Relaxed surfaces of CaZnIn (Pnma)

Miller indices refer to the conventional cell with roughly a = 7.4 Å, b = 4.7 Å, c = 8.1 Å. A slab's termination, or an adsorbate's site, needn't be the most stable one. Unless it was free, the lattice is the bulk crystal's, which may come from another functional.

A (101) slab (8 Ca, 8 In and 8 Zn atoms), relaxed in r2SCAN:
24
Lattice="4.6765 0 0 0 11.0371 0 0 0 23.7517" pbc="T T F"
Ca 1.169 4.734 7.56
Ca 3.507 10.216 7.621
In 3.507 2.521 7.707
Zn 1.169 8.036 7.841
In 3.507 6.962 8.37
Zn 1.169 1.423 8.48
Zn 3.507 4.576 9.726
In 1.169 10.028 9.757
In 1.169 3.474 10.636
Zn 3.507 8.987 10.732
Ca 3.507 1.187 10.762
Ca 1.169 6.753 10.782
Zn 1.169 2.051 13.02
Ca 3.507 4.284 12.969
Ca 1.169 9.85 12.99
In 3.507 7.563 13.116
In 3.507 1.009 13.995
Zn 1.169 6.462 14.026
Zn 3.507 9.614 15.272
In 1.169 4.075 15.382
Zn 3.507 3.001 15.91
In 1.169 8.516 16.045
Ca 1.169 0.821 16.131
Ca 3.507 6.303 16.191

A (211) slab (16 Ca, 16 In and 16 Zn atoms), relaxed in r2SCAN with the first 24 atoms held:
48
Lattice="9.3883 0 0 4.7294 11.0145 0 0 0 24.7489" pbc="T T F"
In 5.867 3.554 10.254
Zn 8.263 9.039 10.304
In 10.561 3.017 10.838
Zn 12.957 8.572 10.812
Ca 7.924 0.93 10.87
Ca 10.288 6.395 10.916
Ca 3.794 1.127 11.135
Ca 6.159 6.677 11.089
Zn 3.49 4.499 11.193
In 5.886 10.055 11.167
Zn 8.184 4.032 11.701
In 10.58 9.518 11.751
Zn 1.204 1.011 13.048
In 3.537 6.54 12.998
Zn 5.898 0.544 13.556
Ca 5.594 3.916 13.614
In 8.231 6.003 13.582
Ca 7.959 9.381 13.66
Ca 13.218 9.662 13.833
In 8.216 2.026 13.911
Ca 10.853 4.113 13.879
Zn 10.549 7.485 13.937
Zn 5.855 7.018 14.445
In 3.522 1.489 14.495
In 8.247 0.172 7.783
Zn 10.614 5.67 8.011
Ca 5.705 8.882 8.061
In 8.221 10.982 8.108
Ca 3.306 3.354 8.208
Ca 8.417 3.521 8.299
Zn 5.935 5.574 8.271
Ca 10.775 9.006 8.28
In 8.251 6.918 8.394
Zn 5.856 1.276 8.609
Zn 1.149 1.029 8.962
In 3.553 6.529 8.965
Zn 8.24 4.014 15.787
In 10.564 9.529 15.784
Zn 3.532 3.767 16.14
In 5.867 9.139 16.355
Ca 0.971 1.522 16.45
Ca 6.083 1.689 16.541
Ca 3.342 7.051 16.469
Zn 8.183 10.484 16.478
In 5.897 5.075 16.641
Ca 8.413 7.175 16.688
Zn 12.892 10.387 16.738
In 10.529 4.871 16.966

A (112) slab (16 Ca, 16 In and 16 Zn atoms), relaxed in r2SCAN:
48
Lattice="8.7986 0 0 -3.8275 11.3594 0 0 0 25.1235" pbc="T T F"
In -1.027 5.515 7.576
Zn 0.681 0.177 7.887
Ca 3.056 2.246 7.863
Ca 1.247 7.848 7.851
Zn 6.237 3.402 8.075
In 4.61 9.041 8.132
In -0.733 10.388 8.424
Ca 6.257 0.262 8.741
Zn 1.396 4.815 8.674
Ca 4.434 5.877 8.734
In -0.101 2.544 8.946
Zn -1.808 7.867 8.981
In 4.994 2.976 10.42
Zn 3.053 8.863 10.42
Zn 3.673 0.631 10.693
In 1.909 6.433 10.817
Ca -3.253 10.926 10.812
Ca -1.305 5.128 10.855
In 5.531 7.714 11.363
Zn 7.524 2.045 11.509
Ca 1.887 3.233 11.547
Ca -0.083 8.916 11.459
Zn 4.323 5.287 11.911
In 2.309 11.076 11.928
In 2.662 0.283 13.196
Zn 0.648 6.072 13.212
Ca 3.085 8.127 13.576
Zn -2.553 9.315 13.615
Ca 5.054 2.443 13.665
In -0.56 3.645 13.761
Ca 8.224 0.434 14.311
In 3.062 4.926 14.307
Ca 6.276 6.231 14.268
Zn 1.298 10.729 14.431
Zn 1.918 2.497 14.704
In -0.022 8.384 14.704
Zn 6.779 3.493 16.142
In 5.073 8.815 16.178
Ca 0.537 5.483 16.389
Zn 3.575 6.544 16.449
Ca -1.286 11.098 16.383
In 5.704 0.971 16.7
In 0.361 2.319 16.991
Zn -1.266 7.957 17.048
Zn 4.291 11.182 17.237
Ca 3.725 3.511 17.273
Ca 1.915 9.113 17.261
In 5.998 5.845 17.548

A (212) slab (20 Ca, 20 In and 20 Zn atoms), relaxed in r2SCAN:
60
Lattice="11.0371 0 0 5.0327 10.8488 0 0 0 26.7794" pbc="T T F"
Ca 0.67 1.32 7.944
Zn 14.834 9.56 7.949
Ca 3.854 6.437 8.21
In 8.276 0.91 8.298
Zn 6.881 6.31 8.535
In 6.315 8.965 8.465
In 3.742 0.751 8.718
Ca 6.188 3.258 8.965
Zn 2.916 3.29 9.051
In 12.633 8.542 9.205
Ca 9.35 8.384 9.415
Zn 6.177 0.056 9.77
Zn 9.608 2.677 9.985
Ca 11.845 5.308 10.129
In 8.604 5.161 10.206
Zn 7.078 10.388 10.694
Ca 15.01 10.419 10.84
In 1.151 2.121 10.964
In 4.054 4.802 11.022
Ca 6.295 7.262 11.447
Zn 14.059 7.301 11.382
In 7.53 1.59 11.662
Ca 4.28 1.615 11.935
Zn 6.55 4.124 12.066
Zn 9.575 6.743 12.228
Ca 11.801 9.276 12.502
In 8.533 9.232 12.68
Ca 9.823 3.617 12.944
Zn 2.08 3.663 12.997
In 12.094 6.167 13.25
In 15.013 8.714 13.53
Ca 1.214 0.414 13.835
Zn 8.957 0.369 13.782
In 7.537 5.648 14.099
Ca 4.268 5.605 14.278
Zn 6.495 8.137 14.551
Zn 9.519 10.757 14.714
Ca 6.757 2.417 14.845
In 3.508 2.441 15.117
Ca 9.775 7.619 15.333
Zn 13.048 7.58 15.397
In 9.886 1.911 15.815
In 12.016 10.078 15.758
Ca 12.097 4.461 15.939
Zn 8.992 4.492 16.085
In 7.466 9.72 16.573
Ca 15.262 9.572 16.65
Zn 1.429 1.355 16.795
Zn 4.86 3.975 17.009
Ca 6.719 6.496 17.364
In 3.437 6.339 17.575
Zn 8.121 0.742 17.729
Ca 4.849 0.774 17.814
In 7.295 3.28 18.061
Zn 9.189 8.571 18.245
In 9.755 5.916 18.315
In 2.761 3.122 18.482
Ca 12.216 8.444 18.57
Ca 10.367 2.712 18.835
Zn 12.273 5.32 18.831

A (121) slab (20 Ca, 20 In and 20 Zn atoms), relaxed in r2SCAN:
60
Lattice="11.0371 0 0 -0.9717 11.9475 0 0 0 26.2762" pbc="T T F"
Zn 10.087 1.371 7.803
In 1.634 0.689 7.903
In 6.844 11.902 8.333
Ca 3.573 11.496 8.445
Ca 3.812 5.735 8.486
Zn 6.909 5.22 8.655
In 8.485 3.176 9.29
Ca 0.316 9.629 9.253
Ca 0.732 3.545 9.355
Zn 7.96 9.596 9.44
In 3.907 2.599 9.531
Zn 3.444 8.527 9.736
In 6.1 7.592 9.793
Zn 6.374 1.474 10.164
In 1.44 6.664 10.308
Ca 9.238 6.557 10.483
Zn 2.055 0.575 10.61
Ca 9.93 0.573 10.753
Zn 2.945 4.491 11.332
Ca 5.801 10.466 11.433
Ca 6.171 4.42 11.472
In 2.541 10.397 11.484
Zn 9.62 3.534 11.831
In 9.112 9.5 11.874
Zn 0.543 8.39 12.244
In 1.152 2.441 12.377
Ca 3.768 7.47 12.632
Zn 7.061 7.529 12.563
In 7.561 1.586 12.7
Ca 4.29 1.448 12.776
Ca 0.743 5.441 13.501
In 8.509 5.303 13.576
Ca 0.293 11.366 13.644
Zn 8.037 11.307 13.714
In 3.881 4.448 13.899
Zn 3.518 10.446 14.032
Zn 6.45 3.355 14.446
In 5.987 9.336 14.403
Ca 9.899 2.469 14.804
In 1.52 8.439 14.792
Ca 9.297 8.371 14.844
Zn 2.088 2.398 14.945
Ca 6.14 6.316 15.523
Zn 2.978 6.314 15.666
Ca 6.832 0.332 15.793
In 3.593 0.225 15.968
Zn 9.696 5.415 16.112
Zn 0.617 10.309 16.54
In 8.999 11.245 16.483
In 1.126 4.29 16.745
Zn 7.138 9.24 16.836
Ca 4.301 3.344 16.921
In 7.585 3.713 16.986
Ca 3.745 9.208 17.024
Zn 9.161 1.669 17.621
Ca 1.221 1.154 17.79
Ca 0.488 7.34 17.832
In 8.254 6.934 17.943
In 3.399 6.2 18.373
Zn 5.983 5.518 18.473

A (013) slab (20 Ca, 20 In and 20 Zn atoms), relaxed in r2SCAN:
60
Lattice="7.4529 0 0 0 16.2203 0 0 0 24.9717" pbc="T T F"
Ca 0.109 7.785 7.487
Ca 3.617 15.895 7.487
In 4.987 2.715 7.694
In 2.418 5.372 7.652
In 6.193 10.825 7.694
In 1.309 13.482 7.652
Zn 2.276 2.666 7.815
Zn 1.451 10.776 7.815
Zn 5.137 5.448 7.966
Zn 6.042 13.558 7.966
Ca 7.366 0.247 8.086
Ca 3.813 8.357 8.086
Ca 0.03 3.867 9.667
Ca 3.697 11.977 9.667
In 2.285 1.283 10.131
Zn 1.56 6.657 10.082
In 1.441 9.393 10.131
Zn 2.167 14.768 10.082
Zn 5.162 1.41 10.178
In 6.108 6.791 10.151
Zn 6.017 9.521 10.178
In 5.072 14.902 10.151
Ca 3.749 4.241 10.597
Ca 7.43 12.351 10.597
Ca 3.727 7.925 12.087
Ca 0 16.035 12.087
Zn 1.443 2.675 12.407
Zn 2.283 10.785 12.407
In 6.053 2.724 12.454
In 1.399 5.407 12.517
In 5.126 10.834 12.454
In 2.327 13.517 12.517
Zn 6.01 5.455 12.565
Zn 5.17 13.565 12.565
Ca 3.726 0.206 12.884
Ca 0 8.316 12.884
Ca 3.704 3.889 14.375
Ca 0.023 11.999 14.375
In 1.345 1.339 14.82
Zn 2.291 6.72 14.794
In 5.167 6.848 14.841
In 2.381 9.449 14.82
Zn 1.436 14.83 14.794
In 6.012 14.958 14.841
Zn 5.893 1.473 14.889
Zn 5.286 9.583 14.889
Ca 7.423 4.263 15.304
Ca 3.756 12.373 15.304
Ca 0.087 7.883 16.885
Ca 3.64 15.993 16.885
Zn 2.316 2.683 17.006
Zn 1.411 10.793 17.006
Zn 5.177 5.465 17.157
Zn 6.002 13.575 17.157
In 5.035 2.759 17.32
In 2.466 5.415 17.278
In 6.144 10.869 17.32
In 1.26 13.525 17.278
Ca 7.344 0.346 17.484
Ca 3.836 8.456 17.484

A (010) slab (12 Ca, 12 In and 12 Zn atoms), relaxed in r2SCAN:
36
Lattice="7.4529 0 0 0 8.1407 0 0 0 26.7112" pbc="T T F"
In 2.69 0.498 7.347
In 6.416 3.572 7.347
Ca 3.784 5.572 7.523
Ca 0.058 6.639 7.523
Zn 5.352 1.059 7.602
Zn 1.625 3.011 7.602
In 1.411 4.734 9.761
Zn 6.005 4.794 9.826
Zn 2.278 7.417 9.826
In 5.137 7.477 9.761
Ca 0.038 1.643 9.919
Ca 3.765 2.427 9.919
In 2.264 0.665 12.217
Zn 5.21 0.723 12.171
Zn 1.484 3.347 12.171
In 5.99 3.405 12.217
Ca 3.704 5.763 12.169
Ca 7.43 6.448 12.169
Ca 0.023 1.693 14.542
Ca 3.749 2.378 14.542
In 1.463 4.736 14.495
Zn 5.969 4.793 14.54
Zn 2.243 7.418 14.54
In 5.189 7.475 14.495
Ca 3.688 5.714 16.792
Ca 7.415 6.497 16.792
Zn 5.175 0.723 16.886
Zn 1.448 3.347 16.886
In 2.316 0.664 16.95
In 6.042 3.407 16.95
Zn 5.828 5.129 19.109
Zn 2.101 7.082 19.109
Ca 7.395 1.502 19.188
Ca 3.669 2.568 19.188
In 1.037 4.568 19.365
In 4.763 7.643 19.365

A (111) slab (12 Ca, 12 In and 12 Zn atoms), relaxed in r2SCAN with the first 15 atoms held:
36
Lattice="8.7986 0 0 2.4856 9.0533 0 0 0 25.376" pbc="T T F"
Zn 4.393 4.829 10.742
Zn 3.735 0.142 11.072
Ca 1.891 2.83 11.093
Ca 3.08 7.957 11.348
Zn 7.549 1.591 11.369
Zn 9.377 5.957 11.699
In 8.748 8.534 12.514
Ca 6.237 6.504 12.844
In 8.178 3.822 12.893
In 3.106 5.231 13.11
Ca 5.047 2.549 13.159
In 2.536 0.52 13.489
Zn 1.907 3.096 14.304
Zn 3.735 7.462 14.634
Ca 8.204 1.097 14.655
Ca 4.369 4.629 7.618
Ca 3.109 0.646 7.81
Zn 6.424 2.013 7.761
Zn 1.619 3.28 8.038
Zn 3.24 7.692 8.354
In 8.781 1.249 8.72
In 1.867 5.594 9.317
Ca 8.792 8.232 9.312
In 5.712 6.955 9.441
Ca 7.579 4.293 9.638
In 4.96 2.27 9.939
Zn 7.557 9.011 14.937
Ca 9.412 6.38 15.014
Zn 6.793 4.376 15.267
In 6.146 6.966 16.103
Ca 3.779 4.7 16.451
In 9.109 3.56 16.581
In 5.795 2.125 16.657
Ca 2.694 0.956 16.765
In 2.89 7.664 17.208
Zn 8.184 1.053 17.58

A (111) slab (12 Ca, 12 In and 12 Zn atoms), relaxed in r2SCAN:
36
Lattice="8.7986 0 0 2.4856 9.0533 0 0 0 25.4507" pbc="T T F"
Ca 2.864 8.032 7.714
Zn 7.551 1.624 7.904
Zn 9.361 6.068 8.136
In 8.524 8.59 8.578
In 8.297 3.826 9.046
In 3.016 5.175 9.043
Ca 6.157 6.344 8.987
Ca 4.942 2.599 9.317
In 2.606 0.391 9.622
Zn 1.944 3.008 10.408
Zn 3.688 7.373 10.774
Ca 8.194 1.033 10.885
Ca 9.393 6.257 11.142
Zn 7.56 8.96 11.128
Zn 6.917 4.215 11.411
In 6.212 6.841 12.189
Ca 3.743 4.732 12.474
In 5.691 2.124 12.663
In 9.42 3.463 12.787
Ca 2.57 0.855 12.976
In 2.587 7.799 13.262
Zn 8.194 1.372 14.039
Zn 10.037 5.68 14.322
Ca 8.205 8.383 14.308
Ca 6.918 4.554 14.565
Zn 5.111 7.268 14.677
Zn 4.369 2.579 15.043
In 3.707 5.196 15.829
Ca 1.371 2.988 16.134
In 3.297 0.411 16.408
In 6.815 1.761 16.405
Ca 2.642 8.296 16.463
In 9.073 6.05 16.873
Zn 8.236 8.572 17.315
Zn 7.561 3.962 17.546
Ca 5.935 6.608 17.737

A (100) slab (8 Ca, 8 In and 8 Zn atoms), relaxed in r2SCAN with the first 8 atoms held:
24
Lattice="4.6765 0 0 0 8.1407 0 0 0 28.4907" pbc="T T F"
In 1.169 0.681 12.734
Zn 3.507 7.424 12.786
Zn 1.169 3.354 13.476
In 3.507 4.751 13.528
Ca 3.507 1.709 14.963
Ca 1.169 6.431 15.025
In 1.169 3.39 16.461
Zn 3.507 4.787 16.512
Ca 3.507 1.846 7.569
Ca 1.169 6.315 7.622
In 1.169 3.41 8.995
Zn 3.507 4.764 9.153
In 3.507 7.464 9.597
Zn 1.169 0.733 9.674
Ca 3.507 2.321 11.246
Ca 1.169 5.822 11.31
Zn 1.169 0.722 17.109
In 3.507 7.46 17.201
Ca 3.507 2.273 18.723
Ca 1.169 5.86 18.757
Zn 3.507 7.454 20.138
In 1.169 0.637 20.295
Zn 1.169 3.35 20.548
In 3.507 4.81 20.731
